Relaxed surfaces of InNa5O4 (Pmmn)

Miller indices refer to the conventional cell with roughly a = 7.5 Å, b = 7.4 Å, c = 5.5 Å. A slab's termination, or an adsorbate's site, needn't be the most stable one. Unless it was free, the lattice is the bulk crystal's, which may come from another functional.

A (101) slab (4 In, 20 Na and 16 O atoms), relaxed in r2SCAN:
40
Lattice="7.3637 0 0 0 9.3328 0 0 0 23.3719" pbc="T T F"
O 1.841 6.149 7.462
Na 0.262 4.701 7.7
Na 3.42 4.701 7.7
Na 0.088 0.611 8.118
Na 3.593 0.611 8.118
O 3.746 2.839 8.77
O 7.299 2.839 8.77
In 1.841 7.083 9.272
O 1.841 9.204 9.347
O 5.523 0.179 9.352
Na 5.523 7.205 9.485
In 5.523 2.267 9.641
Na 1.841 2.179 9.813
O 0.103 6.575 10.31
O 3.579 6.575 10.31
Na 0.079 4.334 10.717
Na 3.603 4.334 10.717
Na 3.711 8.938 10.8
Na 7.335 8.938 10.8
O 5.523 3.114 11.535
O 1.841 3.26 11.837
Na 0.029 6.769 12.572
Na 3.653 6.769 12.572
Na 3.761 2.04 12.655
Na 7.284 2.04 12.655
O 3.785 9.132 13.062
O 7.26 9.132 13.062
Na 5.523 4.195 13.559
In 1.841 4.107 13.731
Na 1.841 8.501 13.887
O 1.841 6.195 14.02
O 5.523 6.502 14.025
In 5.523 8.624 14.1
O 0.064 3.535 14.602
O 3.617 3.535 14.602
Na 3.77 5.763 15.254
Na 7.275 5.763 15.254
Na 3.944 1.673 15.672
Na 7.101 1.673 15.672
O 5.523 0.225 15.91

A (101) slab with H added as an adsorbate (1 H, 4 In, 20 Na and 16 O atoms, net moment 0.7 μB), relaxed in r2SCAN with the first 25 atoms held:
41
Lattice="7.3637 0 0 0 9.3328 0 0 0 23.3719" pbc="T T F"
O 1.841 6.149 6.212
Na 0.262 4.701 6.45
Na 3.42 4.701 6.45
Na 0.088 0.611 6.868
Na 3.593 0.611 6.868
O 3.746 2.839 7.52
O 7.299 2.839 7.52
In 1.841 7.083 8.022
O 5.523 0.179 8.102
O 1.841 9.204 8.097
Na 5.523 7.205 8.235
In 5.523 2.267 8.391
Na 1.841 2.179 8.563
O 0.103 6.575 9.06
O 3.579 6.575 9.06
Na 0.079 4.334 9.467
Na 3.603 4.334 9.467
Na 3.711 8.938 9.55
Na 7.335 8.938 9.55
O 5.523 3.114 10.285
O 1.841 3.26 10.587
Na 0.029 6.769 11.322
Na 3.653 6.769 11.322
Na 3.761 2.04 11.405
Na 7.284 2.04 11.405
O 3.781 9.144 11.829
O 7.267 9.145 11.829
Na 5.525 4.198 12.32
In 1.843 4.107 12.473
O 1.842 6.196 12.75
Na 1.842 8.517 12.763
In 5.525 8.618 12.751
O 5.521 6.54 12.855
O 0.057 3.544 13.331
O 3.63 3.542 13.331
Na 3.733 5.747 14.041
Na 7.312 5.749 14.041
Na 3.76 1.729 14.515
Na 7.298 1.738 14.523
O 5.534 0.332 14.666
H 5.538 9.02 15.383
